Relaxed point defects in TiAg3Cl6 (P-31c)

Each is one defect in a periodic cell, named by the atoms that it adds and removes. Nearby atoms may have rearranged, and its site needn't be the most stable one. Unless it was free, the lattice is the bulk crystal's, which may come from another functional.

One Ag vacancy (Ag23Cl48Ti8, net moment 0.3 μB), relaxed in r2SCAN:
79
Lattice="6.6455 0 -11.7781 13.5409 0 0.1441 -20.3113 -11.7357 -0.2162" pbc="T T T"
Ag -10.241 -9.736 -11.281
Ag -3.516 -9.794 -11.231
Ag -0.087 -3.918 -11.181
Ag 6.685 -3.935 -11.14
Cl -5.981 -9.581 -10.372
Cl 0.829 -9.557 -10.305
Cl -2.05 -7.805 -10.321
Cl 4.725 -7.692 -10.295
Cl 0.926 -6.182 -10.295
Cl 4.211 -3.693 -10.265
Cl 7.763 -6.156 -10.195
Cl 10.972 -3.705 -10.195
Cl 8.084 -1.883 -10.242
Cl 14.866 -1.864 -10.184
Cl 11.099 -0.277 -10.192
Cl 17.905 -0.287 -10.139
Ti -6.868 -7.814 -8.958
Ag -3.463 -5.906 -8.913
Ag 3.29 -5.87 -8.854
Ti 3.293 -1.933 -8.863
Ti -0.09 -7.842 -8.823
Ti 10.06 -1.958 -8.78
Ag 6.678 -0.017 -8.82
Ag 13.43 -0.034 -8.728
Cl -7.824 -9.56 -7.575
Cl -0.979 -9.589 -7.474
Cl -4.899 -7.769 -7.481
Cl 1.898 -7.746 -7.504
Cl -1.164 -6.19 -7.495
Cl 2.358 -3.688 -7.453
Cl 5.631 -6.135 -7.408
Cl 9.139 -3.712 -7.362
Cl 5.255 -1.869 -7.391
Cl 9.019 -0.287 -7.373
Cl 12.04 -1.916 -7.337
Cl 15.798 -0.246 -7.338
Ag -3.41 -9.762 -6.565
Ag -10.305 -9.736 -6.632
Ag -0.106 -3.984 -6.54
Ag 6.678 -3.898 -6.484
Ag -6.777 -7.834 -5.339
Ag 3.331 -1.972 -5.224
Ag 10.143 -1.933 -5.146
Cl -15.887 -11.503 -4.534
Cl -9.137 -11.412 -4.535
Cl -5.376 -9.875 -4.472
Cl -9.231 -7.977 -4.471
Cl -12.126 -9.744 -4.449
Cl -2.454 -8.107 -4.357
Cl -5.738 -5.583 -4.413
Cl -2.06 -3.994 -4.375
Cl 0.855 -2.163 -4.436
Cl 0.934 -5.58 -4.348
Cl 4.773 -3.999 -4.341
Cl 7.667 -2.164 -4.282
Ag -13.538 -11.682 -3.156
Ti -10.22 -9.734 -3.095
Ti -3.382 -9.771 -3.017
Ag -3.389 -5.917 -2.987
Ag 3.291 -5.847 -2.975
Ti -0.037 -3.952 -2.997
Ti 6.736 -3.926 -2.865
Ag 13.495 -0.004 -2.894
Cl -18.031 -11.426 -1.76
Cl -14.99 -9.909 -1.657
Cl -8.228 -9.856 -1.678
Cl -11.239 -11.432 -1.631
Cl -11.073 -7.99 -1.603
Cl -7.883 -5.58 -1.62
Cl -0.951 -2.171 -1.589
Cl -4.342 -8.041 -1.543
Cl -1.099 -5.566 -1.499
Cl -4.839 -4.025 -1.548
Cl 1.938 -3.956 -1.513
Cl 5.833 -2.158 -1.471
Ag -6.818 -7.824 -0.748
Ag -0.033 -7.841 -0.717
Ag 10.111 -1.957 -0.605
Ag 3.353 -1.919 -0.647
